Relaxed structures from a DFT study of interstitial Na at the prismatic stacking fault on (11-20) in ZnO (P63mc)

They can include metastable forms and reference structures, such as a clean host or a free molecule. Learned potentials proposed many of the starting structures, and made any amorphous part.

A guest at one site (NaO120Zn120, charge +1), relaxed in r2SCAN:
241
Lattice="10.4233 0 0 0 11.2085 0 -2.6058 0 24.4823" pbc="T T T"
Zn 0.006 0.933 0.689
O 3.239 0.936 0.697
Zn 5.218 0.937 0.685
O 8.452 0.933 0.692
O 0.634 4.67 0.698
Zn 2.611 4.673 0.689
O 5.845 4.675 0.688
Zn 7.824 4.67 0.686
Zn 0.007 6.538 0.692
O 3.239 6.541 0.704
Zn 5.217 6.542 0.683
O 8.452 6.537 0.693
O 0.634 10.273 0.698
Zn 2.612 10.276 0.689
O 5.846 10.279 0.689
Zn 7.825 10.274 0.685
O 0.628 1.863 2.318
Zn 2.606 1.87 2.305
O 5.839 1.871 2.313
Zn 7.819 1.864 2.302
Zn 0 3.731 2.304
O 3.232 3.74 2.318
Zn 5.211 3.736 2.291
O 8.446 3.732 2.308
O 0.629 7.469 2.322
Zn 2.607 7.476 2.314
O 5.841 7.476 2.31
Zn 7.82 7.469 2.303
Zn 0.001 9.337 2.305
O 3.235 9.343 2.317
Zn 5.213 9.344 2.294
O 8.446 9.337 2.309
Zn -0.009 0.924 3.921
O 3.228 0.942 3.939
Zn 5.207 0.941 3.92
O 8.436 0.928 3.929
O 0.619 4.66 3.937
Zn 2.594 4.681 3.918
O 5.834 4.672 3.918
Zn 7.814 4.662 3.915
Zn -0.004 6.53 3.926
Zn 5.203 6.536 3.906
O 8.442 6.529 3.928
O 0.623 10.265 3.938
Zn 2.599 10.28 3.919
O 5.832 10.281 3.922
Zn 7.812 10.269 3.917
O 3.226 6.548 3.954
Zn 2.591 1.903 5.525
Zn 7.8 1.854 5.539
Zn -0.02 3.717 5.535
Zn 5.189 3.742 5.508
O 8.427 3.722 5.543
O 5.823 7.471 5.539
Zn 7.807 7.459 5.533
Zn -0.01 9.312 5.533
Zn 5.186 9.334 5.506
O 8.438 9.319 5.533
O 0.617 1.852 5.555
O 5.817 1.873 5.563
O 3.213 3.771 5.565
O 0.621 7.443 5.571
Zn 2.598 7.474 5.566
O 3.21 9.349 5.561
Zn 5.196 0.872 7.136
O 5.838 4.689 7.145
Zn 5.217 6.572 7.144
O 5.861 10.243 7.129
Zn 2.532 10.332 7.13
Zn -0.021 0.905 7.151
O 8.43 0.906 7.153
O 3.221 0.97 7.159
O 0.568 4.633 7.19
Zn 2.535 4.693 7.172
Zn 7.83 4.652 7.158
Zn -0.052 6.508 7.161
O 8.398 6.531 7.173
O 3.225 6.562 7.246
O 0.568 10.23 7.186
Zn 7.843 10.238 7.154
Zn 5.238 3.552 8.559
Zn 2.563 7.632 8.728
Zn 5.186 9.4 8.712
O 3.23 9.504 8.745
O 5.802 1.713 8.808
O 0.667 1.799 8.785
Zn 7.782 1.775 8.793
Zn 2.653 1.858 8.764
Zn -0.053 3.653 8.791
O 8.397 3.661 8.776
O 3.272 3.838 8.771
O 0.62 7.412 8.794
Zn 7.711 7.409 8.811
Zn -0.054 9.286 8.812
O 8.399 9.274 8.792
O 5.726 7.413 8.865
Na 4.29 5.674 9.753
Zn 0.033 0.854 10.346
Zn -0.014 6.443 10.339
O 8.423 6.446 10.34
O 8.469 0.872 10.357
O 0.635 4.449 10.433
Zn 7.734 4.49 10.406
O 0.668 10.083 10.436
Zn 7.802 10.136 10.422
O 5.806 3.979 10.504
O 3.26 7.553 10.644
Zn 2.561 9.556 10.604
O 5.877 9.663 10.567
O 3.208 1.897 10.666
Zn 5.199 1.98 10.694
Zn 2.439 3.749 10.653
Zn 5.267 7.832 10.844
O 3.243 4.739 12.149
O 0.578 0.962 12.239
Zn 7.893 0.953 12.244
O 5.895 1.067 12.236
Zn 7.865 6.528 12.232
O 0.567 6.557 12.221
Zn 2.526 6.612 12.215
O 5.857 6.615 12.21
O 3.24 10.331 12.24
Zn 2.536 0.973 12.258
Zn -0.062 4.609 12.289
O 8.405 4.562 12.263
Zn 5.235 4.714 12.259
Zn -0.025 10.215 12.293
O 8.442 10.193 12.281
Zn 5.209 10.431 12.256
O 3.227 1.907 13.848
O 0.657 3.74 13.848
Zn 2.638 3.789 13.817
O 8.419 7.448 13.83
Zn -0.022 7.477 13.838
O 3.221 7.482 13.839
O 5.791 9.383 13.823
Zn -0.005 1.882 13.854
Zn 5.198 1.909 13.889
O 8.439 1.853 13.855
Zn 7.776 3.704 13.884
O 5.801 3.785 13.859
Zn 5.193 7.5 13.876
O 0.649 9.328 13.861
Zn 7.766 9.312 13.866
Zn 2.628 9.358 13.857
O 0.619 0.938 15.462
Zn 7.818 0.91 15.483
Zn 2.596 0.96 15.471
O 5.84 0.951 15.467
Zn 0 4.675 15.475
O 3.223 4.696 15.453
Zn 5.196 4.705 15.504
O 8.444 4.657 15.468
O 0.61 6.547 15.454
Zn 7.817 6.522 15.478
Zn 2.586 6.562 15.47
O 5.838 6.564 15.465
Zn -0.006 10.278 15.476
O 3.227 10.3 15.467
Zn 5.202 10.294 15.484
O 8.438 10.252 15.463
Zn 0.002 1.871 17.091
O 3.236 1.884 17.082
Zn 5.213 1.879 17.1
O 8.446 1.863 17.082
O 0.628 3.74 17.08
Zn 2.605 3.75 17.081
O 5.842 3.747 17.086
Zn 7.822 3.731 17.1
Zn 0 7.477 17.089
O 3.231 7.487 17.078
Zn 5.209 7.488 17.1
O 8.444 7.467 17.079
O 0.626 9.344 17.083
Zn 7.819 9.335 17.099
Zn 2.603 9.356 17.09
O 5.84 9.353 17.081
O 0.634 0.938 18.701
Zn 2.612 0.944 18.705
O 5.846 0.94 18.703
Zn 7.825 0.934 18.712
O -1.971 4.671 18.704
Zn 0.007 4.674 18.707
O 3.238 4.68 18.694
Zn 5.216 4.678 18.714
O 0.632 6.542 18.698
Zn 2.61 6.548 18.703
O 5.845 6.545 18.7
Zn 7.824 6.538 18.709
O -1.972 10.275 18.704
Zn 0.006 10.278 18.709
O 3.239 10.285 18.7
Zn 5.217 10.282 18.71
O -1.968 1.87 20.322
Zn 0.01 1.871 20.324
O 3.243 1.876 20.319
Zn 5.221 1.872 20.326
O 0.637 3.74 20.319
Zn 2.615 3.744 20.317
O 5.849 3.74 20.321
Zn 7.827 3.738 20.327
O -1.969 7.474 20.321
Zn 0.009 7.475 20.324
O 3.242 7.479 20.317
Zn 5.22 7.477 20.325
O 0.637 9.343 20.321
Zn 2.615 9.347 20.321
O 5.849 9.344 20.319
Zn 7.827 9.342 20.327
O 0.638 0.936 21.94
Zn 2.616 0.939 21.937
O 5.85 0.936 21.939
Zn 7.829 0.936 21.941
O -1.967 4.673 21.942
Zn 0.011 4.673 21.939
O 3.243 4.676 21.934
Zn 5.222 4.673 21.94
O 0.637 6.541 21.941
Zn 2.616 6.543 21.936
O 5.85 6.541 21.938
Zn 7.829 6.541 21.941
O -1.967 10.276 21.941
Zn 0.011 10.276 21.94
O 3.244 10.28 21.936
Zn 5.222 10.277 21.939
Zn 2.615 3.74 23.548
Zn 2.615 9.344 23.55
O -1.969 1.87 23.561
Zn 0.01 1.87 23.556
O 3.242 1.873 23.557
Zn 5.221 1.869 23.554
O 0.637 3.739 23.559
O 5.849 3.737 23.556
Zn 7.827 3.737 23.556
O -1.968 7.473 23.562
Zn 0.01 7.473 23.559
O 3.243 7.476 23.555
Zn 5.221 7.473 23.554
O 0.637 9.341 23.559
O 5.849 9.34 23.555
Zn 7.828 9.341 23.556

A guest at one site (NaO120Zn120, charge +1), relaxed in r2SCAN:
241
Lattice="10.4233 0 0 0 11.2085 0 -2.6058 0 24.4823" pbc="T T T"
O 5.747 4.684 0.641
Zn -0.016 0.919 0.707
O 3.203 0.931 0.693
Zn 5.175 0.854 0.737
O 8.43 0.907 0.713
O 0.547 4.662 0.69
Zn 7.752 4.661 0.697
Zn -0.075 6.535 0.708
O 3.225 6.532 0.696
O 8.362 6.538 0.709
O 5.809 10.205 0.705
O 0.601 10.258 0.686
Zn 2.575 10.271 0.705
Zn 7.79 10.252 0.71
Zn 2.491 4.624 0.764
Zn 5.3 6.65 0.921
O 0.603 1.867 2.311
Zn 2.579 1.853 2.328
O 5.809 1.866 2.295
Zn 7.79 1.857 2.321
Zn -0.057 3.721 2.334
O 3.203 3.725 2.326
Zn 5.18 3.734 2.307
O 8.391 3.737 2.304
O 0.594 7.459 2.306
Zn 2.571 7.465 2.322
Zn -0.004 9.343 2.327
O 3.206 9.333 2.316
O 8.443 9.355 2.328
Zn 7.861 7.491 2.375
Zn 5.176 9.38 2.377
O 5.874 7.534 2.464
Zn -0.013 0.933 3.944
O 3.223 0.934 3.933
O 8.433 0.946 3.933
O 0.61 4.658 3.923
O 5.816 4.666 3.916
Zn 7.797 4.668 3.946
O 3.214 6.537 3.931
O 0.619 10.275 3.934
Zn 5.199 0.958 3.951
Zn 2.586 4.667 3.955
Zn 0.001 6.529 3.954
Zn 5.185 6.524 4.027
O 8.448 6.526 3.961
Zn 2.594 10.276 3.951
O 5.835 10.304 3.96
Zn 7.813 10.287 3.954
O 0.624 1.866 5.548
Zn 2.6 1.872 5.56
O 5.839 1.877 5.555
Zn 7.816 1.875 5.564
Zn -0.007 3.731 5.561
O 3.231 3.739 5.553
Zn 5.207 3.738 5.562
O 8.439 3.742 5.55
O 0.628 7.472 5.552
Zn 2.603 7.481 5.566
O 5.842 7.481 5.591
Zn 7.82 7.479 5.578
Zn -0.002 9.338 5.562
O 3.237 9.343 5.551
Zn 5.214 9.347 5.576
O 8.445 9.345 5.555
Zn 0.005 0.924 7.17
O 3.241 0.943 7.164
Zn 5.216 0.93 7.174
O 8.454 0.944 7.167
O 0.633 4.664 7.163
Zn 2.607 4.682 7.173
O 5.846 4.668 7.165
Zn 7.822 4.684 7.173
Zn 0.005 6.529 7.174
O 3.239 6.546 7.167
Zn 5.212 6.529 7.201
O 8.455 6.546 7.179
O 0.637 10.269 7.165
Zn 2.611 10.288 7.171
O 5.85 10.278 7.178
Zn 7.824 10.289 7.176
O 0.651 1.863 8.775
Zn 2.626 1.88 8.795
O 5.864 1.865 8.778
Zn 7.838 1.881 8.799
Zn 0.019 3.728 8.797
O 3.257 3.746 8.776
Zn 5.232 3.729 8.798
O 8.468 3.747 8.778
O 0.651 7.468 8.779
Zn 2.624 7.487 8.799
O 5.865 7.473 8.793
Zn 7.84 7.487 8.807
Zn 0.022 9.334 8.799
Zn 5.232 9.337 8.805
O 3.257 9.351 8.777
O 8.471 9.352 8.781
Zn 0.043 0.972 10.379
O 3.285 0.999 10.383
Zn 5.254 0.974 10.381
O 8.497 0.998 10.386
O 0.678 4.612 10.383
Zn 2.648 4.635 10.379
O 5.89 4.613 10.385
Zn 7.859 4.637 10.381
Zn 0.042 6.572 10.379
O 3.284 6.595 10.379
Zn 5.253 6.574 10.388
O 8.497 6.597 10.389
O 0.679 10.221 10.384
Zn 2.648 10.247 10.377
O 5.892 10.224 10.388
Zn 7.861 10.246 10.382
O 0.679 0.997 12.248
O 5.891 0.999 12.249
O 3.284 4.614 12.247
O 8.496 4.611 12.25
O 0.677 6.597 12.247
Zn 2.646 6.574 12.244
O 3.286 10.223 12.244
O 8.497 10.221 12.25
Zn 2.649 0.974 12.251
Zn 7.86 0.973 12.254
Zn 0.041 4.636 12.252
Zn 5.254 4.636 12.254
O 5.893 6.595 12.25
Zn 7.861 6.572 12.256
Zn 0.043 10.246 12.252
Zn 5.255 10.248 12.254
Zn 0.021 1.88 13.835
Zn 5.232 1.881 13.836
Zn 2.626 3.73 13.834
Zn 7.837 3.728 13.837
Zn 0.019 7.486 13.831
O 3.259 7.473 13.838
Zn 5.233 7.487 13.83
Zn 2.626 9.337 13.827
Zn 7.839 9.334 13.835
O 3.257 1.865 13.854
O 8.47 1.862 13.858
O 0.651 3.746 13.855
O 5.863 3.746 13.857
O 8.469 7.468 13.856
O 0.652 9.351 13.854
O 5.865 9.352 13.854
Zn 2.607 6.529 15.431
O 0.635 0.943 15.467
Zn 2.61 0.93 15.459
O 5.849 0.944 15.467
Zn 7.823 0.924 15.463
Zn 0.002 4.682 15.458
O 3.24 4.668 15.467
Zn 5.216 4.685 15.461
O 8.451 4.664 15.471
O 0.633 6.546 15.463
O 5.85 6.546 15.457
Zn 7.823 6.529 15.459
Zn 0.005 10.288 15.46
O 3.244 10.278 15.455
Zn 5.218 10.289 15.459
O 8.454 10.269 15.468
O 3.237 7.481 17.041
Zn -0.005 1.872 17.071
O 3.233 1.877 17.077
Zn 5.211 1.875 17.07
O 8.442 1.866 17.085
O 0.625 3.739 17.079
Zn 2.601 3.738 17.071
O 5.834 3.742 17.084
Zn 7.81 3.731 17.072
Zn -0.003 7.481 17.066
Zn 5.214 7.479 17.057
O 8.446 7.472 17.081
O 0.631 9.343 17.081
Zn 2.608 9.347 17.056
O 5.839 9.345 17.079
Zn 7.816 9.338 17.072
Zn 2.579 6.524 18.606
O 0.617 0.934 18.699
O 5.828 0.946 18.701
Zn 7.804 0.932 18.689
Zn 2.593 0.958 18.681
Zn -0.02 4.667 18.677
O 3.21 4.666 18.717
Zn 5.191 4.668 18.688
O 8.428 4.658 18.71
O 0.609 6.537 18.701
O 5.842 6.526 18.673
Zn 7.819 6.528 18.679
O -1.986 10.275 18.699
Zn -0.012 10.276 18.681
O 3.229 10.304 18.673
Zn 5.207 10.287 18.68
O 3.269 7.534 20.168
O -2.003 1.867 20.322
Zn -0.027 1.852 20.304
O 3.203 1.866 20.338
Zn 5.184 1.857 20.313
O 0.597 3.725 20.307
Zn 2.574 3.735 20.326
O 5.785 3.736 20.33
Zn 7.76 3.721 20.299
O -2.012 7.459 20.327
Zn -0.034 7.465 20.31
Zn 5.256 7.491 20.259
O 0.6 9.333 20.316
Zn 7.814 9.343 20.306
Zn 2.57 9.38 20.255
O 5.838 9.355 20.306
Zn 2.694 6.65 21.711
O 0.598 0.93 21.939
Zn 2.569 0.854 21.896
O 5.824 0.907 21.92
Zn 7.802 0.919 21.926
Zn -0.115 4.624 21.868
O -2.058 4.662 21.943
Zn 5.146 4.661 21.936
O 0.619 6.532 21.937
O 5.757 6.538 21.925
Zn 7.743 6.535 21.925
O 3.204 10.205 21.928
O -2.004 10.258 21.947
Zn -0.03 10.271 21.927
Zn 5.184 10.252 21.924
O 3.142 4.684 21.992
O 3.259 1.681 23.557
Zn 5.247 1.8 23.558
O -2.022 1.863 23.558
Zn -0.044 1.858 23.557
Zn 2.691 3.465 23.558
O 0.615 3.725 23.557
O 5.754 3.712 23.558
Zn 7.74 3.717 23.558
Na 1.681 5.593 23.557
O 3.144 7.39 23.558
O -2.059 7.457 23.558
Zn -0.116 7.539 23.557
Zn 5.147 7.459 23.558
O 0.594 9.347 23.557
Zn 2.572 9.298 23.558
O 5.781 9.32 23.558
Zn 7.756 9.345 23.558

A guest at one site (NaO120Zn120, charge +1), relaxed in r2SCAN:
241
Lattice="10.4233 0 0 0 11.2085 0 -2.6058 0 24.4823" pbc="T T T"
Zn 5.156 0.947 0.695
O 8.373 0.948 0.694
Zn 10.316 0.867 0.694
O 3.153 1.017 0.694
Na 1.69 2.813 0.694
O 0.624 4.681 0.694
O 5.762 4.694 0.694
Zn 7.749 4.689 0.694
Zn 2.699 4.942 0.694
Zn -0.035 6.548 0.694
O 8.41 6.543 0.694
Zn 5.256 6.606 0.694
O 3.268 6.726 0.694
O 0.603 10.268 0.694
Zn 2.58 10.317 0.694
O 5.789 10.295 0.694
Zn 7.764 10.27 0.694
O 0.628 1.874 2.314
O 5.765 1.868 2.328
Zn 7.751 1.872 2.327
O 3.15 3.722 2.26
Zn 5.154 3.745 2.316
O 8.373 3.745 2.309
O 0.606 7.475 2.312
O 5.832 7.499 2.332
Zn 7.81 7.487 2.326
Zn -0.022 9.343 2.324
O 3.212 9.41 2.324
Zn 5.192 9.362 2.329
O 8.428 9.357 2.306
Zn -0.107 3.782 2.383
Zn 2.578 7.553 2.356
Zn 2.703 1.756 2.54
Zn -0.026 0.941 3.941
O 8.42 0.948 3.925
O 0.606 4.68 3.944
Zn 2.583 4.672 3.925
O 5.793 4.669 3.923
O 3.212 6.541 3.914
Zn 5.193 6.548 3.94
O 8.429 6.54 3.93
Zn -0.018 6.553 3.947
O 0.609 10.281 3.936
O 5.846 10.259 3.947
Zn 7.823 10.272 3.946
Zn 5.264 0.914 3.994
Zn 7.769 4.686 3.952
Zn 2.579 10.236 3.997
O 3.277 0.873 4.083
O 3.22 3.741 5.535
O 8.437 3.749 5.542
O 0.618 1.867 5.551
Zn 2.588 1.884 5.647
O 5.851 1.879 5.582
Zn 7.828 1.879 5.573
Zn -0.011 3.737 5.574
Zn 5.2 3.736 5.565
O 0.626 7.47 5.553
Zn 2.602 7.45 5.571
O 5.837 7.458 5.553
Zn 7.813 7.475 5.563
Zn -0.003 9.336 5.57
O 3.238 9.312 5.58
Zn 5.216 9.326 5.573
O 8.446 9.341 5.554
Zn 0.005 0.917 7.181
O 3.247 0.929 7.209
Zn 5.222 0.92 7.193
O 8.456 0.938 7.17
O 0.636 4.662 7.171
Zn 2.609 4.675 7.177
O 5.844 4.659 7.168
Zn 7.818 4.681 7.176
Zn 0.003 6.526 7.176
O 3.244 6.533 7.173
Zn 5.219 6.524 7.18
O 8.452 6.543 7.166
O 0.642 10.266 7.169
Zn 2.617 10.274 7.192
O 5.849 10.265 7.173
Zn 7.824 10.282 7.177
O 0.653 1.859 8.781
Zn 2.626 1.876 8.833
O 5.87 1.859 8.792
Zn 7.843 1.875 8.807
Zn 0.021 3.725 8.806
O 3.26 3.739 8.778
Zn 5.236 3.723 8.805
O 8.47 3.742 8.776
O 0.655 7.46 8.778
Zn 2.629 7.474 8.806
O 5.868 7.46 8.781
Zn 7.843 7.479 8.803
Zn 0.025 9.326 8.803
O 3.264 9.337 8.792
Zn 5.238 9.326 8.809
O 8.474 9.345 8.779
Zn 0.047 0.961 10.384
O 3.294 0.985 10.402
Zn 5.263 0.964 10.393
O 8.502 0.986 10.388
O 0.685 4.608 10.387
Zn 2.654 4.633 10.385
O 5.895 4.609 10.388
Zn 7.864 4.633 10.383
Zn 0.048 6.569 10.385
O 3.291 6.591 10.389
Zn 5.26 6.57 10.387
O 8.502 6.592 10.386
O 0.687 10.211 10.386
Zn 2.656 10.232 10.393
O 5.898 10.211 10.391
Zn 7.867 10.234 10.385
O 0.688 0.986 12.247
O 3.293 4.605 12.25
O 8.504 4.606 12.248
O 0.687 6.592 12.249
O 8.506 10.209 12.25
Zn 2.656 0.958 12.267
O 5.901 0.985 12.256
Zn 7.87 0.96 12.259
Zn 0.051 4.633 12.258
Zn 5.262 4.633 12.259
Zn 2.657 6.565 12.26
O 5.899 6.593 12.251
Zn 7.868 6.567 12.258
Zn 0.052 10.234 12.256
O 3.295 10.207 12.256
Zn 5.264 10.234 12.262
Zn 0.03 1.875 13.83
Zn 5.245 1.875 13.842
Zn 2.638 3.722 13.84
Zn 7.849 3.722 13.838
Zn 0.032 7.475 13.839
Zn 5.244 7.476 13.842
Zn 2.638 9.321 13.843
Zn 7.85 9.324 13.839
O 3.271 1.858 13.858
O 8.48 1.857 13.856
O 0.663 3.74 13.856
O 5.874 3.741 13.859
O 3.27 7.456 13.859
O 8.48 7.458 13.857
O 0.664 9.339 13.853
O 5.876 9.341 13.86
O 0.651 0.931 15.451
Zn 2.626 0.916 15.462
O 5.862 0.935 15.469
Zn 7.835 0.917 15.463
Zn 0.018 4.675 15.466
O 3.255 4.658 15.469
Zn 5.229 4.677 15.468
O 8.467 4.659 15.467
O 0.65 6.537 15.467
Zn 2.624 6.521 15.468
O 5.861 6.539 15.471
Zn 7.836 6.523 15.467
Zn 0.019 10.277 15.459
O 3.257 10.262 15.468
Zn 5.232 10.28 15.467
O 8.467 10.263 15.467
Zn 0.011 1.868 17.046
O 3.251 1.863 17.074
Zn 5.227 1.868 17.074
O 8.458 1.863 17.081
O 0.641 3.732 17.085
Zn 2.62 3.727 17.075
O 5.852 3.735 17.088
Zn 7.829 3.729 17.072
Zn 0.014 7.467 17.073
O 3.25 7.464 17.084
Zn 5.227 7.472 17.077
O 8.46 7.466 17.084
O 0.645 9.33 17.072
Zn 2.622 9.33 17.073
O 5.856 9.339 17.086
Zn 7.833 9.332 17.074
O 0.639 0.922 18.661
Zn 2.616 0.927 18.675
O 5.849 0.931 18.701
Zn 7.823 0.926 18.684
O -1.972 4.667 18.698
Zn 0.004 4.665 18.689
O 3.236 4.664 18.702
Zn 5.213 4.671 18.691
O 0.636 6.525 18.697
Zn 2.613 6.531 18.688
O 5.845 6.536 18.705
Zn 7.82 6.535 18.69
O -1.966 10.272 18.7
Zn 0.011 10.263 18.675
O 3.242 10.27 18.699
Zn 5.218 10.272 18.69
Zn -0.018 1.88 20.223
O -1.989 1.869 20.319
O 3.245 1.88 20.291
Zn 5.221 1.876 20.298
O 0.613 3.738 20.336
Zn 2.594 3.738 20.306
O 5.831 3.746 20.329
Zn 7.806 3.739 20.295
Zn -0.004 7.446 20.3
O -1.98 7.472 20.318
O 3.23 7.46 20.319
Zn 5.207 7.471 20.308
O 0.632 9.308 20.292
Zn 2.61 9.327 20.299
O 5.84 9.337 20.318
Zn 7.814 9.339 20.3
O 0.671 0.871 21.787
Zn 2.658 0.915 21.877
O 5.814 0.946 21.946
Zn 7.792 0.941 21.929
O -2 4.681 21.925
Zn -0.023 4.671 21.945
O 3.187 4.669 21.948
Zn 5.163 4.684 21.918
Zn 2.587 6.548 21.931
O 5.823 6.538 21.941
Zn 7.799 6.553 21.923
Zn -0.027 10.234 21.874
O -1.997 10.282 21.934
O 3.24 10.26 21.925
Zn 5.217 10.271 21.925
O 0.606 6.539 21.957
Zn 0.097 1.755 23.33
O 3.159 1.868 23.543
Zn 5.145 1.871 23.544
Zn 7.711 3.782 23.487
O 3.227 7.499 23.539
Zn 5.204 7.487 23.544
Zn -0.028 7.552 23.514
Zn 7.796 9.343 23.546
O 0.606 9.409 23.547
Zn 2.586 9.362 23.542
O -1.978 1.874 23.556
O 0.544 3.722 23.611
Zn 2.548 3.745 23.555
O 5.768 3.744 23.562
O -2 7.476 23.558
O 5.822 9.357 23.566

A guest at one site (NaO120Zn120, charge +1), relaxed in r2SCAN:
241
Lattice="10.4233 0 0 0 11.2085 0 -2.6058 0 24.4823" pbc="T T T"
O 3.149 6.524 0.641
Zn -0.022 0.937 0.706
O 3.211 1.003 0.705
Zn 5.192 0.956 0.711
O 8.427 0.95 0.687
O 0.627 4.676 0.696
O 5.764 4.67 0.71
Zn 7.75 4.673 0.708
Zn 5.153 6.547 0.698
O 8.373 6.546 0.69
O 0.606 10.278 0.694
O 5.832 10.302 0.714
Zn 7.81 10.289 0.708
Zn 2.577 10.354 0.738
Zn 10.316 6.584 0.764
Zn 2.702 4.558 0.922
O 0.608 1.875 2.317
O 5.846 1.853 2.329
Zn 7.822 1.865 2.328
Zn -0.027 3.743 2.323
O 8.42 3.749 2.307
O 0.605 7.483 2.326
Zn 2.582 7.473 2.307
O 5.793 7.471 2.304
Zn 7.768 7.487 2.334
O 3.211 9.342 2.295
O 8.428 9.341 2.311
Zn -0.019 9.355 2.329
Zn 5.192 9.351 2.322
Zn 2.578 1.828 2.378
Zn 5.263 3.717 2.376
O 3.277 3.674 2.465
O 8.445 0.932 3.934
O 0.617 4.671 3.932
O 3.218 6.541 3.916
Zn 5.199 6.54 3.947
O 8.436 6.55 3.923
O 0.625 10.274 3.934
O 5.836 10.262 3.934
Zn 7.812 10.275 3.944
Zn -0.004 0.932 3.952
O 3.237 0.903 3.961
Zn 5.215 0.921 3.955
Zn 2.587 4.683 4.028
O 5.85 4.682 3.962
Zn 7.827 4.679 3.955
Zn -0.012 6.541 3.955
Zn 2.601 10.249 3.952
O 8.45 9.341 5.548
O 0.64 1.864 5.552
Zn 2.617 1.86 5.577
O 5.847 1.862 5.556
Zn 7.824 1.869 5.562
Zn 0.005 3.727 5.566
O 3.245 3.726 5.592
Zn 5.222 3.728 5.579
O 8.454 3.735 5.553
O 0.633 7.468 5.554
Zn 2.61 7.469 5.563
O 5.842 7.465 5.551
Zn 7.818 7.476 5.562
Zn 0.003 9.335 5.561
O 3.242 9.33 5.556
Zn 5.219 9.332 5.565
Zn 0.014 0.919 7.172
O 3.252 0.929 7.178
Zn 5.226 0.918 7.177
O 8.463 0.938 7.166
O 0.641 4.661 7.168
Zn 2.615 4.677 7.202
O 5.858 4.661 7.18
Zn 7.831 4.678 7.175
Zn 0.01 6.524 7.174
O 3.248 6.538 7.165
Zn 5.224 6.523 7.174
O 8.459 6.542 7.163
O 0.644 10.264 7.165
Zn 2.618 10.277 7.174
O 5.857 10.263 7.168
Zn 7.831 10.282 7.171
O 0.66 1.856 8.778
Zn 2.635 1.869 8.806
O 5.873 1.855 8.782
Zn 7.848 1.872 8.799
Zn 0.027 3.72 8.799
O 3.268 3.734 8.794
Zn 5.242 3.72 8.808
O 8.477 3.739 8.779
O 0.66 7.461 8.776
Zn 2.635 7.477 8.799
O 5.871 7.46 8.779
Zn 7.845 7.478 8.797
Zn 0.028 9.327 8.796
O 3.266 9.341 8.779
Zn 5.241 9.326 8.8
O 8.477 9.344 8.776
Zn 0.051 0.959 10.378
O 3.294 0.982 10.388
Zn 5.263 0.96 10.382
O 8.505 0.985 10.384
O 0.687 4.612 10.38
Zn 2.656 4.633 10.388
O 5.899 4.61 10.389
Zn 7.868 4.634 10.379
Zn 0.05 6.572 10.38
O 3.292 6.594 10.386
Zn 5.261 6.57 10.382
O 8.504 6.594 10.384
O 0.687 10.207 10.383
Zn 2.657 10.232 10.381
O 5.899 10.209 10.387
Zn 7.868 10.234 10.379
O 0.688 0.983 12.244
O 5.9 0.985 12.25
Zn 0.048 4.632 12.244
O 8.503 4.61 12.247
O 0.686 6.593 12.248
O 3.293 10.207 12.249
O 8.505 10.209 12.248
Zn 2.657 0.958 12.255
Zn 7.868 0.96 12.252
O 3.295 4.612 12.25
Zn 5.264 4.635 12.256
Zn 2.656 6.571 12.254
O 5.898 6.596 12.25
Zn 7.867 6.57 12.252
Zn 0.051 10.232 12.251
Zn 5.263 10.233 12.255
Zn 0.029 1.869 13.827
Zn 5.242 1.873 13.835
O 0.661 3.734 13.838
Zn 2.636 3.719 13.83
Zn 7.845 3.72 13.831
Zn 0.028 7.477 13.834
Zn 5.24 7.479 13.837
Zn 2.634 9.326 13.836
Zn 7.846 9.327 13.835
O 3.267 1.854 13.854
O 8.477 1.855 13.854
O 5.872 3.739 13.856
O 3.265 7.461 13.857
O 8.477 7.461 13.855
O 0.66 9.341 13.854
O 5.872 9.344 13.859
Zn 0.009 4.677 15.431
O 0.646 0.929 15.455
Zn 2.621 0.917 15.458
O 5.857 0.938 15.468
Zn 7.831 0.919 15.46
O 3.252 4.661 15.456
Zn 5.225 4.678 15.459
O 8.459 4.661 15.463
O 0.643 6.538 15.468
Zn 2.619 6.522 15.461
O 5.853 6.542 15.471
Zn 7.828 6.525 15.458
Zn 0.012 10.276 15.459
O 3.251 10.263 15.467
Zn 5.226 10.283 15.463
O 8.461 10.264 15.467
O 0.639 3.726 17.041
Zn 0.011 1.859 17.056
O 3.242 1.862 17.079
Zn 5.218 1.869 17.072
O 8.457 1.864 17.08
Zn 2.616 3.728 17.057
O 5.849 3.735 17.081
Zn 7.823 3.726 17.066
Zn 0.004 7.469 17.071
O 3.236 7.465 17.084
Zn 5.213 7.476 17.072
O 8.451 7.468 17.079
O 0.636 9.329 17.078
Zn 2.613 9.332 17.07
O 5.845 9.34 17.086
Zn 7.82 9.335 17.071
Zn -0.019 4.683 18.605
O 0.631 0.903 18.673
Zn 2.609 0.92 18.68
O 5.839 0.932 18.7
Zn 7.814 0.932 18.681
O -1.989 4.671 18.701
O 3.245 4.682 18.672
Zn 5.221 4.679 18.679
O 0.613 6.541 18.718
Zn 2.593 6.539 18.688
O 5.83 6.549 18.711
Zn 7.806 6.541 18.677
Zn -0.004 10.249 18.682
O -1.98 10.274 18.699
O 3.23 10.261 18.701
Zn 5.207 10.274 18.69
O 0.671 3.674 20.168
Zn -0.027 1.828 20.255
O -1.998 1.875 20.316
O 3.24 1.853 20.306
Zn 5.216 1.865 20.306
Zn 2.658 3.717 20.259
O 5.814 3.749 20.327
Zn 7.791 3.743 20.31
O -2.001 7.482 20.307
Zn -0.023 7.473 20.327
O 3.187 7.471 20.33
Zn 5.162 7.486 20.3
O 0.605 9.342 20.338
O 5.823 9.341 20.323
Zn 2.587 9.35 20.313
Zn 7.798 9.355 20.305
Zn 0.096 4.558 21.711
Zn 7.795 0.937 21.928
O 0.605 1.003 21.928
Zn 2.586 0.956 21.924
O 5.821 0.95 21.947
O -1.979 4.676 21.937
O 3.158 4.67 21.925
Zn 5.144 4.673 21.926
Zn 2.548 6.547 21.937
O 5.767 6.546 21.943
Zn 7.71 6.584 21.869
O -2 10.277 21.94
O 3.226 10.301 21.921
Zn 5.204 10.289 21.926
Zn -0.029 10.354 21.896
O 0.543 6.524 21.992
O -2.004 1.861 23.558
Zn -0.026 1.911 23.558
O 3.183 1.888 23.558
Zn 5.158 1.863 23.558
Zn 2.549 3.749 23.558
Zn 7.71 3.669 23.558
O 0.546 3.819 23.558
O 5.766 3.751 23.558
Na -0.916 5.615 23.558
O -1.982 7.483 23.558
O 3.156 7.496 23.558
Zn 5.142 7.491 23.558
Zn 0.092 7.744 23.558
O 5.804 9.345 23.558
Zn 2.649 9.408 23.558
Zn 7.782 9.351 23.558
O 0.661 9.528 23.558
